Relaxed structures from a DFT study of an O vacancy near the interface of amorphous HfO2 on amorphous Al2O3

They can include metastable forms and reference structures, such as a clean host or a free molecule. Learned potentials proposed many of the starting structures, and made any amorphous part.

A periodic cell (Al52Hf40O157, charge +1, net moment 1 μB), relaxed in r2SCAN:
249
Lattice="11 0 0 0 11 0 0 0 23.3476" pbc="T T T"
Al 7.798 5.745 0.028
O 0.747 4.558 0.106
Hf 0.091 6.616 0.124
Hf 1.199 9.516 0.431
Hf 4.676 2.328 0.464
O 9.726 3.088 0.538
O 3.745 5.437 0.503
O 7.241 7.301 0.64
O 2.299 0.286 0.725
Hf 8.199 1.857 0.829
Hf 4.641 9.934 0.934
O 1.782 7.566 1.133
O 10.232 8.385 1.107
Hf 8.183 8.973 1.077
O 4.471 7.804 1.281
O 8.682 0.019 1.498
O 7.522 4.989 1.638
O 6.42 9.852 1.727
Hf 5.339 5.799 1.847
O 5.079 3.765 1.97
O 10.328 5.854 2.033
O 4.481 1.191 2.051
Hf 0.006 3.971 2.113
O 1.111 9.675 2.479
O 7.125 1.77 2.652
O 3.648 9.916 2.665
Hf 2.537 0.601 2.864
O 1.664 4.244 3.01
Hf 2.918 8.006 3.045
Hf 10.726 8.1 3.129
O 8.478 8.982 3.149
O 3.885 6.261 3.275
Hf 7.434 10.88 3.372
O 9.54 3.539 3.516
Hf 8.324 5.25 3.465
O 6.534 6.457 3.505
Hf 5.322 2.631 3.691
O 1.292 7.006 3.7
O 3.539 1.788 4.2
O 9.418 6.908 4.215
O 1.268 0.834 4.396
O 7.056 3.925 4.377
O 8.997 0.509 4.493
O 4.482 4.233 4.592
Hf 2.551 5.173 4.571
Hf 7.443 7.937 4.728
O 6.346 9.73 4.67
O 3.206 8.563 4.918
O 10.823 9.052 4.914
Hf 8.427 2.46 5.057
O 6.482 1.518 5.159
Hf 10.811 0.019 5.456
O 1.903 3.515 5.572
Hf 5.659 5.555 5.647
O 7.717 6.005 5.701
O 5.766 7.591 5.893
Hf 4.625 9.274 6.028
O 4.181 0.249 6.097
O 10.019 5.071 6.14
O 1.279 6.038 6.058
Hf 10.485 7.177 6.129
Hf 2.644 1.643 6.155
O 10.282 2.034 6.156
O 8.584 8.602 6.192
O 3.762 5.906 6.407
O 1.424 10.998 6.813
O 8.092 3.142 6.896
O 4.343 2.802 7.007
Hf 0.623 4.128 7.013
Hf 5.668 1.221 7.194
O 0.886 8.194 7.331
O 9.919 10.578 7.384
O 7.748 0.793 7.521
O 6.246 4.999 7.51
Hf 8.393 5.076 7.489
Hf 7.932 9.809 7.59
Hf 2.521 6.948 7.663
O 5.891 10.101 7.672
O 1.576 2.42 7.841
O 3.675 8.694 7.829
O 9.52 6.924 7.866
Hf 9.45 1.767 8.08
O 10.052 3.787 8.409
O 1.48 5.323 8.406
Hf 0.647 9.929 8.38
O 3.845 0.778 8.649
Hf 4.883 4.011 8.657
O 6.007 2.331 8.934
O 4.111 5.891 9.284
O 10.984 0.793 9.367
O 8.395 9.244 9.386
Hf 4.267 9.916 9.419
O 8.357 5.451 9.537
Hf 2.208 1.655 9.625
O 3.167 3.514 9.674
O 2.121 10.337 9.757
O 2.211 7.303 9.915
Hf 9.414 7.316 9.88
O 10.979 8.671 9.921
O 8.858 2.158 9.985
O 5.788 8.443 10.001
Hf 2.165 5.229 10.298
O 5.838 10.929 10.415
Hf 9.566 4.031 10.52
O 0.771 3.774 10.552
O 5.607 3.973 10.782
Hf 5.616 1.873 10.89
Hf 4.539 7.121 10.856
O 10.519 6.033 11.004
Hf 7.235 9.596 11.071
O 3.72 1.505 11.234
O 3.633 8.938 11.226
Hf 10.177 0.828 11.299
Hf 1.514 8.877 11.356
O 8.357 7.853 11.496
O 1.28 1.438 11.583
O 8.228 0.268 11.774
O 8.235 4.414 12.046
O 3.205 5.945 12
O 6.13 6.476 12.024
O 10.154 2.684 12.114
Al 6.502 4.731 12.061
O 10.977 10.106 12.104
Al 0.862 3.164 12.225
Al 2.745 1.207 12.721
O 6.475 2.086 12.708
Al 10.736 6.261 12.767
O 1.109 7.438 12.82
Al 7.47 7.312 12.979
O 6.818 9.081 12.999
O 0.636 4.764 13.093
O 2.127 10.458 13.217
Al 8.121 1.325 13.338
O 2.241 2.904 13.354
O 4.266 0.632 13.618
O 9.058 6.319 13.555
Al 2.74 6.608 13.619
O 9.82 0.722 13.686
O 6.565 4.571 13.857
Al 0.338 10.665 13.873
Al 8.358 4.531 13.975
O 3.538 8.196 13.993
Al 5.625 1.543 14.195
O 8.629 2.8 14.306
Al 3.582 10.021 14.255
O 7.016 0.468 14.536
O 4.363 5.856 14.481
Al 1.517 4.097 14.666
O 6.741 7.292 14.741
Al 6.824 9.703 14.665
O 0.867 1.201 14.889
Al 10.222 2.112 14.917
Al 4.885 7.522 15.017
Al 5.37 4.596 15.134
O 1.941 5.847 15.06
O 10.82 9.628 15.204
O 10.831 3.807 15.341
O 5.171 9.497 15.306
O 5.216 2.776 15.417
O 8.216 9.173 15.618
O 8.414 5.197 15.791
O 3.104 10.854 15.767
Al 8.197 7.297 15.887
Al 2.199 1.369 16.03
O 2.41 3.219 15.977
O 9.971 7.071 16.199
O 9.659 1.211 16.334
Al 9.31 10.413 16.349
Al 10.246 5.187 16.42
Al 0.049 8.445 16.492
O 4.278 7.33 16.68
Al 2.298 6.271 16.796
O 5.844 4.893 16.879
Al 4.35 10.319 16.997
O 1.623 7.928 17.14
Al 5.52 2.389 17.188
Al 7.631 4.671 17.326
O 0.74 5.501 17.327
O 5.343 0.71 17.429
O 7.255 2.858 17.369
O 7.338 7.182 17.479
Al 8.527 1.667 17.572
O 10.333 9.684 17.622
O 8.017 10.991 17.619
O 2.522 1.579 17.739
Al 2.541 3.417 17.766
Al 5.592 7.625 17.808
O 9.59 4.403 17.937
O 3.202 5.185 17.911
O 5.498 9.334 18.025
O 2.957 10.093 18.181
O 4.43 3.179 18.442
Al 4.921 4.992 18.463
Al 2.127 8.675 18.663
Al 6.813 10.314 18.676
O 1.169 3.551 18.933
Al 0.159 5.05 18.995
O 9.126 2.092 19.149
O 7.602 5.147 19.065
Al 2.701 0.524 19.231
O 5.314 6.598 19.186
Al 10.694 10.393 19.203
Al 7.979 7.018 19.26
O 0.866 0.648 19.513
O 9.7 6.938 19.463
O 7.59 8.912 19.511
Al 8.81 3.88 19.592
O 0.696 9.02 19.648
O 1.115 6.279 19.914
O 3.068 7.95 19.94
O 6.702 0.464 20.124
Al 1.004 2.308 20.161
O 2.755 1.998 20.3
O 5.37 4.465 20.309
Al 3.988 3.227 20.378
Al 10.998 7.586 20.383
O 9.468 10.818 20.375
Al 8.273 1.312 20.546
O 10.262 4.297 20.532
O 3.804 10.66 20.522
Al 2.69 6.328 20.73
O 7.86 3.087 20.908
Al 5.731 6.123 21.004
O 7.264 7.016 21.01
O 2.978 4.545 21.104
Al 7.243 8.761 21.227
Al 3.977 8.921 21.154
Al 5.274 0.358 21.267
O 5.065 2.284 21.447
O 5.656 9.407 21.646
Al 6.39 3.526 21.678
O 4.325 7.009 21.724
O 0.449 2.44 21.859
O 0.042 8.105 22.093
Al 9.585 10.656 22.11
O 8.521 1.042 22.326
Al 10.365 3.901 22.319
O 1.948 6.38 22.376
O 8.426 9.349 22.42
O 6.39 5.137 22.471
O 9.446 5.539 22.75
O 3.095 9.034 22.807
Al 2.497 4.577 22.87
O 0.129 10.982 22.878
O 5.077 0.439 23.039
Al 1.306 1.57 23.213
O 6.622 2.722 23.33
O 2.761 2.804 23.273
Al 3.315 7.161 23.345

A periodic cell (Al52Hf40O157, charge -1, net moment 1 μB), relaxed in r2SCAN:
249
Lattice="11 0 0 0 11 0 0 0 23.3476" pbc="T T T"
O 6.587 2.672 0.017
Al 7.714 5.707 0
O 0.764 4.632 0.078
Al 1.488 2.065 0.154
Hf 10.951 6.653 0.159
O 2.496 0.592 0.491
Hf 4.63 2.212 0.544
O 9.697 3.05 0.562
O 3.787 5.604 0.565
O 6.914 7.203 0.624
Hf 1.373 9.861 0.632
Hf 8.179 1.821 0.812
Hf 4.612 10.038 1.072
O 9.736 7.984 1.213
Hf 7.952 8.881 1.16
O 1.365 7.868 1.33
O 4.381 7.894 1.396
O 8.421 10.923 1.454
O 7.482 4.986 1.628
Hf 5.41 5.842 1.88
O 5.093 3.754 1.956
O 10.216 5.593 2.041
O 4.682 0.945 2.134
O 6.25 9.674 2.111
Hf 0.104 3.807 2.16
O 3.011 9.965 2.299
O 0.433 10.124 2.379
O 7.248 1.846 2.713
Hf 2.559 1.024 2.776
Hf 10.738 8.325 3.021
O 1.69 4.385 3.084
Hf 2.934 8.005 3.067
O 8.493 9.084 3.224
Hf 8.505 5.282 3.34
O 3.958 6.308 3.35
Hf 7.435 10.926 3.446
O 9.617 3.484 3.545
O 6.665 6.511 3.513
Hf 5.458 2.726 3.707
O 1.293 7.193 3.819
O 3.683 1.899 4.222
O 9.489 6.979 4.152
O 1.354 1.061 4.442
O 7.154 3.998 4.372
O 9.062 0.57 4.488
O 4.592 4.296 4.626
Hf 2.654 5.194 4.619
O 3.46 8.829 4.744
Hf 7.58 7.953 4.763
O 10.87 9.129 4.93
Hf 8.499 2.517 5.041
O 6.637 9.844 5.048
O 6.543 1.573 5.17
Hf 10.902 0.089 5.371
O 2.02 3.55 5.614
Hf 5.778 5.608 5.651
O 7.818 6.061 5.754
O 5.848 7.63 5.883
Hf 10.609 7.196 6.026
O 4.261 0.297 6.143
Hf 2.7 1.655 6.121
O 10.102 5.045 6.05
O 1.376 6.029 6.091
Hf 4.747 9.323 6.099
O 10.361 2.098 6.166
O 8.751 8.509 6.268
O 3.859 5.986 6.429
O 1.492 0.007 6.776
O 8.153 3.17 6.904
O 4.418 2.85 7.028
Hf 0.671 4.133 6.995
Hf 5.74 1.28 7.197
O 0.997 8.22 7.288
O 9.966 10.631 7.327
O 7.801 0.83 7.502
O 6.321 5.029 7.52
Hf 8.493 5.1 7.455
Hf 7.969 9.843 7.471
Hf 2.585 6.941 7.699
O 1.635 2.413 7.839
O 9.749 6.831 7.848
O 3.732 8.711 7.83
O 5.926 10.163 7.776
Hf 9.507 1.783 8.046
Hf 0.683 9.947 8.314
O 10.118 3.812 8.406
O 1.538 5.313 8.421
Hf 4.949 4.046 8.646
O 3.91 0.835 8.728
O 6.075 2.364 8.95
O 4.142 5.912 9.284
O 8.389 9.209 9.274
O 0.019 0.799 9.352
Hf 4.301 9.951 9.428
O 8.393 5.475 9.511
Hf 2.223 1.672 9.633
O 3.229 3.515 9.685
O 2.143 10.347 9.726
Hf 9.469 7.321 9.811
O 2.259 7.304 9.944
O 0.018 8.684 9.873
O 8.916 2.174 9.963
O 5.795 8.453 10.011
Hf 2.205 5.204 10.302
O 0.817 3.747 10.55
Hf 9.591 4.046 10.494
O 5.838 10.934 10.49
O 5.615 3.992 10.785
Hf 5.566 1.888 10.872
Hf 4.526 7.151 10.863
O 10.553 6.031 10.977
Hf 7.277 9.586 11.009
O 3.639 8.97 11.239
Hf 10.19 0.848 11.271
O 3.689 1.513 11.287
Hf 1.522 8.892 11.334
O 8.398 7.854 11.448
O 1.266 1.427 11.604
O 8.25 0.268 11.726
O 8.242 4.419 12.017
Al 6.515 4.761 12.035
O 3.224 5.93 12.01
O 6.145 6.5 12.003
O 10.157 2.7 12.111
O 10.961 10.095 12.078
Al 0.862 3.163 12.231
O 6.443 2.047 12.685
Al 10.744 6.262 12.741
Al 2.714 1.192 12.753
O 1.112 7.439 12.807
Al 7.499 7.325 12.937
O 6.868 9.085 12.96
O 0.642 4.768 13.087
O 2.102 10.43 13.206
Al 8.097 1.299 13.3
O 2.221 2.894 13.376
O 9.065 6.315 13.528
Al 2.728 6.585 13.621
O 4.211 0.622 13.679
O 9.8 0.706 13.664
O 6.568 4.584 13.822
Al 8.357 4.516 13.94
Al 0.308 10.637 13.853
O 3.514 8.174 13.988
Al 5.607 1.515 14.191
O 8.6 2.779 14.272
Al 3.545 9.989 14.264
O 7.006 0.441 14.505
O 4.353 5.856 14.478
Al 6.816 9.675 14.639
Al 1.502 4.062 14.683
O 6.736 7.295 14.706
O 0.838 1.167 14.879
Al 10.188 2.083 14.897
Al 4.876 7.521 15.011
Al 5.373 4.598 15.102
O 1.926 5.815 15.069
O 10.793 9.6 15.193
O 5.201 2.801 15.347
O 10.799 3.779 15.312
O 5.159 9.472 15.272
O 8.201 9.149 15.611
O 8.385 5.171 15.764
O 3.002 10.739 15.788
Al 8.172 7.27 15.871
Al 2.154 1.301 16.05
O 2.364 3.162 16.001
O 9.947 7.045 16.18
O 9.61 1.183 16.312
Al 9.293 10.385 16.345
Al 10.195 5.138 16.412
Al 0.021 8.422 16.489
O 4.285 7.356 16.677
Al 2.217 6.219 16.812
O 5.828 4.862 16.854
Al 4.306 10.273 17.004
Al 5.459 2.385 17.121
O 5.235 0.717 17.218
O 1.586 7.89 17.156
O 7.208 2.791 17.333
Al 7.611 4.584 17.297
O 0.672 5.455 17.33
O 7.313 7.145 17.459
Al 8.483 1.615 17.568
O 10.337 9.684 17.623
O 7.989 10.933 17.609
O 2.428 1.518 17.759
Al 2.509 3.356 17.802
Al 5.581 7.612 17.815
O 9.517 4.28 17.884
O 3.155 5.162 17.893
O 5.513 9.336 18.049
O 2.929 10.066 18.23
O 4.378 3.147 18.365
Al 4.871 4.94 18.437
Al 2.067 8.655 18.683
Al 6.895 10.192 18.734
O 1.113 3.519 18.954
Al 0.091 5.019 19.007
O 7.557 5.055 19.037
O 9.102 2.007 19.146
O 5.294 6.549 19.163
Al 7.97 6.889 19.214
Al 2.654 0.524 19.276
O 9.712 6.701 19.264
Al 10.666 10.356 19.253
O 7.679 8.782 19.5
O 0.823 0.617 19.608
Al 8.767 3.79 19.588
O 0.609 8.928 19.66
O 1.094 6.232 19.929
O 3.029 7.975 19.963
O 6.702 0.425 20.078
Al 0.955 2.307 20.249
O 2.714 2.045 20.284
O 5.311 4.401 20.277
Al 10.871 7.456 20.301
O 9.382 10.698 20.38
Al 3.913 3.256 20.512
O 10.215 4.203 20.54
Al 8.268 1.238 20.558
O 3.761 10.709 20.551
Al 2.632 6.405 20.778
O 7.798 2.999 20.885
Al 5.705 6.049 20.969
O 7.272 6.901 20.974
O 2.955 4.671 21.135
Al 3.96 8.973 21.136
Al 7.222 8.64 21.204
Al 5.296 0.318 21.258
O 5.664 9.382 21.414
O 5.029 2.219 21.462
Al 6.356 3.433 21.705
O 4.375 7.034 21.696
O 0.497 2.454 21.974
O 10.577 7.763 21.958
Al 9.473 10.477 22.132
O 8.545 0.975 22.319
Al 10.344 3.89 22.378
O 6.34 5.057 22.424
O 1.986 6.595 22.484
O 8.226 9.273 22.5
O 9.349 5.432 22.777
O 3.21 9.078 22.84
O 0.029 10.515 22.807
Al 2.534 4.783 22.921
O 5.267 0.332 23.052
O 2.96 3.077 23.153
Al 3.489 7.281 23.29

A periodic cell (Al52Hf40O157, charge -2, net moment 2 μB), relaxed in r2SCAN:
249
Lattice="11 0 0 0 11 0 0 0 23.3476" pbc="T T T"
O 6.648 2.672 0.01
Al 1.548 2.126 0.118
O 0.753 4.652 0.088
Hf 10.888 6.687 0.171
O 2.486 0.627 0.451
Hf 4.694 2.222 0.528
O 9.743 3.023 0.563
O 3.756 5.635 0.601
O 6.823 7.189 0.615
Hf 1.343 9.901 0.641
Hf 8.213 1.793 0.813
Hf 4.579 10.061 1.128
O 9.646 7.975 1.217
Hf 7.862 8.888 1.194
O 1.261 7.929 1.377
O 4.316 7.929 1.447
O 8.364 10.891 1.436
O 7.479 5.004 1.62
O 5.108 3.762 1.943
Hf 5.404 5.84 1.927
O 10.217 5.595 2.019
O 4.645 0.978 2.094
Hf 0.123 3.828 2.16
O 6.183 9.666 2.195
O 2.937 10.018 2.335
O 0.333 10.216 2.327
Hf 2.546 1.105 2.742
O 7.301 1.871 2.7
Hf 10.684 8.411 2.998
O 1.705 4.418 3.093
Hf 2.899 8.042 3.133
O 8.447 9.074 3.238
Hf 8.515 5.293 3.323
O 3.937 6.335 3.389
O 9.652 3.506 3.535
O 6.671 6.509 3.527
Hf 7.404 10.969 3.506
Hf 5.523 2.631 3.677
O 1.223 7.308 3.881
O 9.507 6.987 4.134
O 3.686 1.906 4.202
O 1.366 1.072 4.413
O 7.189 4.007 4.355
O 9.086 0.639 4.535
O 4.638 4.261 4.619
Hf 2.734 5.13 4.645
Hf 7.635 7.949 4.805
O 3.501 8.861 4.775
O 10.842 9.195 4.91
Hf 8.552 2.567 5.069
O 6.621 1.654 5.267
O 6.827 9.871 5.301
Hf 10.909 0.135 5.365
O 2.033 3.515 5.61
Hf 5.819 5.587 5.623
O 7.852 6.052 5.745
O 5.855 7.624 5.837
O 10.139 5.026 6.012
Hf 10.688 7.196 5.964
Hf 2.735 1.646 6.112
O 1.437 6.004 6.079
Hf 4.806 9.338 6.137
O 4.309 0.314 6.161
O 10.429 2.147 6.201
O 8.845 8.438 6.311
O 3.909 5.94 6.453
O 1.528 0.016 6.76
O 8.21 3.182 6.947
O 4.428 2.853 7.036
Hf 0.688 4.117 6.988
Hf 5.788 1.306 7.208
O 1.055 8.23 7.246
O 9.99 10.647 7.309
Hf 8.545 5.114 7.448
Hf 7.981 9.861 7.382
O 6.364 5.036 7.507
O 7.832 0.84 7.58
Hf 2.624 6.93 7.692
O 1.681 2.406 7.849
O 9.871 6.773 7.837
O 3.774 8.705 7.831
O 5.936 10.186 7.83
Hf 9.541 1.791 8.062
Hf 0.711 9.95 8.284
O 10.165 3.829 8.425
O 1.58 5.302 8.41
Hf 4.97 4.077 8.617
O 3.974 0.874 8.81
O 6.116 2.413 8.938
O 8.375 9.156 9.203
O 4.162 5.931 9.279
O 0.046 0.796 9.352
Hf 4.335 9.96 9.438
O 8.414 5.492 9.498
Hf 2.237 1.683 9.651
O 3.266 3.521 9.691
O 2.168 10.35 9.703
Hf 9.495 7.329 9.763
O 0.037 8.696 9.842
O 2.269 7.306 9.937
O 8.957 2.187 9.974
O 5.804 8.454 10.017
Hf 2.225 5.2 10.293
Hf 9.614 4.064 10.493
O 5.849 10.934 10.537
O 0.854 3.732 10.555
Hf 5.527 1.899 10.823
O 5.62 4.008 10.777
Hf 4.536 7.155 10.87
O 10.579 6.031 10.959
Hf 7.313 9.575 10.967
O 3.646 8.973 11.243
Hf 10.209 0.858 11.266
O 3.671 1.536 11.324
Hf 1.531 8.89 11.316
O 8.433 7.851 11.427
O 1.264 1.421 11.624
O 8.28 0.253 11.697
O 8.253 4.426 12.005
Al 6.526 4.763 12.022
O 3.23 5.929 12.004
O 6.162 6.504 11.993
O 10.172 2.717 12.117
O 10.968 10.086 12.061
Al 0.875 3.169 12.243
O 6.445 2.028 12.63
Al 10.751 6.265 12.724
Al 2.703 1.186 12.777
O 1.118 7.44 12.798
Al 7.523 7.327 12.915
O 6.898 9.078 12.934
O 0.656 4.777 13.092
O 2.095 10.418 13.213
Al 8.097 1.285 13.264
O 2.217 2.889 13.398
O 9.076 6.314 13.516
O 9.805 0.702 13.642
Al 2.721 6.569 13.617
O 4.202 0.601 13.685
O 6.576 4.585 13.806
Al 0.303 10.623 13.84
Al 8.362 4.51 13.928
O 3.503 8.159 13.983
Al 5.612 1.498 14.131
O 8.593 2.767 14.248
Al 3.537 9.971 14.266
O 7.005 0.423 14.463
O 4.354 5.843 14.458
Al 6.811 9.655 14.615
Al 1.5 4.054 14.705
O 6.734 7.295 14.693
O 0.831 1.148 14.881
Al 10.18 2.074 14.881
Al 4.867 7.505 15.001
Al 5.381 4.59 15.087
O 1.933 5.806 15.081
O 10.779 9.584 15.177
O 5.225 2.784 15.282
O 10.786 3.774 15.31
O 5.154 9.444 15.255
O 8.185 9.142 15.614
O 8.384 5.167 15.752
O 2.989 10.712 15.797
Al 8.153 7.264 15.874
O 2.348 3.14 16.013
Al 2.143 1.286 16.058
O 9.927 7.051 16.182
O 9.591 1.165 16.29
Al 9.285 10.371 16.337
Al 10.182 5.14 16.409
Al 0.017 8.416 16.481
O 4.24 7.336 16.664
O 5.829 4.9 16.822
Al 2.229 6.214 16.828
Al 5.486 2.32 17.029
Al 4.299 10.238 17.003
O 5.283 0.649 17.163
O 1.579 7.894 17.161
O 7.219 2.777 17.277
Al 7.581 4.581 17.278
O 0.651 5.481 17.326
O 7.287 7.117 17.461
Al 8.472 1.593 17.552
O 10.351 9.695 17.611
O 7.99 10.908 17.619
O 2.419 1.489 17.767
Al 2.562 3.322 17.823
Al 5.539 7.545 17.812
O 9.496 4.292 17.886
O 3.129 5.148 17.929
O 5.493 9.278 18.048
O 4.417 3.114 18.154
O 2.935 10.067 18.258
Al 4.838 4.838 18.453
Al 2.038 8.669 18.688
Al 6.874 10.159 18.725
O 1.09 3.516 18.915
Al 0.085 5.019 18.994
O 7.497 5.003 19.041
O 9.105 1.984 19.126
O 5.265 6.473 19.164
Al 7.914 6.854 19.22
Al 10.659 10.369 19.247
Al 2.662 0.543 19.294
O 9.653 6.678 19.261
O 7.654 8.75 19.506
O 0.822 0.623 19.628
Al 8.755 3.768 19.566
O 0.574 8.928 19.662
O 1.04 6.265 19.932
O 2.995 8.007 19.982
O 6.689 0.401 20.073
Al 0.926 2.331 20.221
O 2.709 2.108 20.254
Al 10.796 7.466 20.287
O 5.133 4.321 20.351
O 9.359 10.667 20.364
Al 8.263 1.208 20.541
O 10.203 4.171 20.534
O 3.737 10.743 20.59
O 7.77 2.964 20.842
Al 2.552 6.475 20.816
Al 3.721 3.272 20.997
Al 5.631 6.007 20.966
O 7.209 6.867 20.974
O 2.794 4.771 21.19
Al 7.183 8.606 21.206
Al 3.922 8.999 21.152
Al 5.309 0.286 21.284
O 5.632 9.366 21.374
O 5.027 2.162 21.56
Al 6.349 3.401 21.681
O 4.33 7.029 21.709
O 10.482 7.753 21.942
O 0.529 2.48 21.968
Al 9.438 10.425 22.121
O 8.569 0.962 22.3
Al 10.338 3.89 22.38
O 6.311 5.021 22.4
O 1.937 6.688 22.545
O 8.165 9.253 22.508
O 9.315 5.414 22.776
O 0.011 10.457 22.759
O 3.053 3.122 22.934
O 3.203 9.104 22.861
Al 2.486 4.872 22.971
O 5.327 0.278 23.085
Al 7.668 5.707 23.331
Al 3.488 7.318 23.317

A periodic cell (Al52Hf40O157, charge +2), relaxed in r2SCAN:
249
Lattice="11 0 0 0 11 0 0 0 23.3476" pbc="T T T"
O 2.683 2.75 0.032
Al 7.78 5.45 0.012
O 7.602 7.239 0.035
Al 1.074 1.703 0.082
O 6.588 2.51 0.105
Hf 0.279 6.721 0.187
O 3.592 5.369 0.525
Hf 5.209 9.423 0.472
Hf 4.591 2.09 0.623
Hf 1.669 9.769 0.649
Hf 8.442 2.16 0.873
Hf 8.628 8.614 1.034
O 10.762 8.829 0.955
O 4.698 7.508 1.14
O 2.003 7.623 1.137
O 2.086 0.705 1.286
O 10.792 2.357 1.256
O 8.812 0.236 1.41
O 6.805 9.564 1.598
O 7.368 4.987 1.683
O 9.772 6.718 1.706
O 3.643 9.761 1.749
Hf 5.278 5.61 1.85
O 4.945 3.625 1.997
O 4.692 1.08 2.357
O 1.427 9.599 2.736
O 7.332 1.907 2.773
Hf 3.11 8.05 2.88
O 1.584 4.303 3.015
Hf 0.345 2.862 3.114
Hf 10.877 8.211 3.116
O 8.813 9.054 3.088
Hf 7.656 10.919 3.067
Hf 2.891 0.226 3.162
O 6.69 6.662 3.321
O 4.024 6.307 3.37
Hf 8.357 5.382 3.461
O 9.545 3.612 3.622
O 1.522 7.079 3.701
Hf 5.287 2.615 3.794
O 0.96 1.065 3.897
O 9.622 6.918 4.234
O 7.011 4.069 4.349
O 3.523 9.501 4.329
O 3.449 1.78 4.364
O 8.986 0.574 4.496
O 6.509 9.884 4.526
O 4.431 4.245 4.634
Hf 2.526 5.273 4.557
Hf 7.499 8.082 4.612
O 10.915 9.137 4.932
Hf 8.324 2.512 5.058
O 6.411 1.735 5.331
Hf 10.847 0.129 5.368
O 1.82 3.551 5.548
Hf 5.655 5.656 5.57
O 7.716 6.129 5.608
O 5.72 7.721 5.651
Hf 4.769 9.487 5.957
O 10.285 2.135 6.077
O 1.276 6.105 6.063
Hf 10.49 7.281 6.133
O 8.625 8.669 6.131
O 4.282 0.408 6.222
O 10.01 5.179 6.185
O 3.747 6.113 6.303
Hf 2.806 1.85 6.402
O 1.484 0.162 6.633
O 8.103 3.249 6.905
Hf 0.609 4.252 7.035
O 4.395 2.969 7.117
Hf 5.782 1.343 7.3
O 0.965 8.29 7.309
O 10.005 10.663 7.313
O 6.22 5.152 7.449
Hf 8.376 5.181 7.469
O 7.837 0.88 7.552
Hf 8.044 9.888 7.554
O 6.007 10.172 7.566
Hf 2.564 7.036 7.69
O 3.7 8.84 7.686
O 1.542 2.545 7.91
O 9.498 7.047 7.863
Hf 9.541 1.859 8.061
Hf 0.721 10.032 8.332
O 10.069 3.877 8.413
O 1.491 5.431 8.425
O 3.824 0.921 8.661
Hf 4.964 4.154 8.748
O 6.083 2.452 9.004
O 4.127 6.013 9.268
O 0.008 0.85 9.355
O 8.4 9.316 9.371
Hf 4.238 10.005 9.396
O 8.359 5.519 9.517
Hf 2.171 1.794 9.724
O 3.21 3.622 9.679
O 2.143 10.431 9.731
O 0.015 8.768 9.845
O 2.268 7.403 9.936
Hf 9.45 7.393 9.87
O 8.903 2.206 9.954
O 5.741 8.527 9.958
Hf 2.155 5.287 10.322
O 5.81 0.008 10.356
O 0.844 3.733 10.542
Hf 9.556 4.075 10.512
O 5.568 4.04 10.827
Hf 5.568 1.93 10.928
Hf 4.496 7.234 10.881
O 10.57 6.059 10.96
Hf 7.206 9.643 11.044
O 3.63 9.069 11.233
Hf 10.141 0.868 11.305
O 3.67 1.573 11.29
Hf 1.501 8.952 11.381
O 8.367 7.913 11.466
O 1.237 1.431 11.628
O 8.181 0.321 11.739
O 8.198 4.431 12.004
O 3.212 5.975 11.994
O 6.125 6.563 12.001
O 10.138 2.738 12.1
Al 6.48 4.825 12.061
O 10.918 10.11 12.092
Al 0.844 3.185 12.25
O 6.401 2.05 12.733
Al 2.693 1.192 12.773
Al 10.742 6.283 12.75
O 1.104 7.471 12.798
Al 7.488 7.361 12.963
O 6.832 9.124 12.983
O 0.662 4.799 13.066
O 2.067 10.418 13.209
Al 8.058 1.304 13.349
O 2.195 2.884 13.395
O 9.055 6.319 13.499
O 9.784 0.725 13.647
Al 2.741 6.58 13.64
O 4.187 0.596 13.669
O 6.544 4.598 13.825
Al 8.336 4.516 13.937
Al 0.272 10.632 13.894
O 3.533 8.175 13.979
Al 5.565 1.49 14.232
O 8.573 2.781 14.287
Al 3.521 9.977 14.28
O 6.978 0.441 14.544
O 4.348 5.863 14.481
Al 1.496 4.047 14.701
O 6.744 7.317 14.715
Al 6.81 9.675 14.688
O 0.804 1.139 14.922
Al 10.155 2.061 14.934
Al 4.882 7.521 15.034
Al 5.342 4.579 15.099
O 1.931 5.801 15.072
O 10.777 9.588 15.242
O 10.78 3.761 15.267
O 5.157 9.463 15.327
O 5.158 2.787 15.361
O 8.365 5.167 15.74
O 8.196 9.156 15.657
O 2.99 10.702 15.807
Al 8.166 7.277 15.903
O 2.345 3.128 16.016
Al 2.143 1.257 16.074
O 9.947 7.01 16.161
O 9.536 1.127 16.328
Al 10.175 5.111 16.376
Al 9.297 10.334 16.445
Al 0.019 8.377 16.508
O 4.309 7.372 16.703
O 5.819 4.82 16.835
Al 2.205 6.169 16.831
Al 4.337 10.198 17.019
Al 5.428 2.35 17.131
O 5.172 0.694 17.228
Al 7.606 4.49 17.228
O 1.554 7.816 17.197
O 7.184 2.714 17.334
O 0.681 5.336 17.281
O 7.319 7.212 17.49
Al 8.455 1.545 17.633
O 10.366 9.61 17.7
O 2.438 1.483 17.781
Al 2.485 3.334 17.8
O 9.501 4.209 17.827
O 8.029 10.849 17.803
O 3.17 5.131 17.922
Al 5.589 7.621 17.854
O 5.568 9.332 18.182
O 2.927 9.955 18.224
O 4.373 3.118 18.428
Al 4.922 4.927 18.442
Al 2.028 8.569 18.73
Al 0.045 4.937 18.931
O 7.503 5.003 18.928
O 1.099 3.435 18.99
Al 6.984 10.064 18.97
O 9.717 6.66 19.135
Al 2.739 0.408 19.23
O 9.108 2.007 19.181
O 5.341 6.524 19.18
Al 7.971 6.826 19.2
Al 10.679 10.25 19.346
Al 8.669 3.769 19.543
O 0.921 0.455 19.611
O 1.099 6.121 19.837
O 7.746 8.687 19.784
O 0.588 8.802 19.824
O 3.088 7.847 19.889
Al 1.039 2.142 20.185
O 6.754 0.331 20.314
O 2.795 1.881 20.309
O 5.306 4.371 20.307
Al 10.833 7.262 20.304
Al 3.937 3.197 20.412
O 10.073 4.355 20.464
O 3.983 10.531 20.485
O 9.521 10.814 20.529
Al 8.32 1.266 20.636
Al 2.648 6.256 20.684
O 7.655 2.967 20.808
O 7.377 6.628 20.944
Al 5.731 5.971 20.98
Al 4.085 8.774 21.066
O 2.892 4.486 21.159
Al 5.242 0.457 21.288
O 4.964 2.25 21.567
Al 7.502 8.316 21.562
O 4.345 6.862 21.658
O 0.426 2.454 21.842
Al 6.339 3.392 21.814
O 5.807 9.009 21.847
O 10.276 7.188 21.969
Al 10.428 3.918 22.126
O 1.932 6.654 22.262
Al 9.748 10.778 22.298
O 8.846 1.303 22.404
O 8.599 9.436 22.533
O 6.235 5.002 22.577
O 3.244 8.975 22.689
Al 2.418 4.452 22.899
O 0.437 10.997 22.862
O 5.012 0.275 23.062
O 8.974 4.122 23.124
O 0.634 4.725 23.183
Al 3.374 7.083 23.241
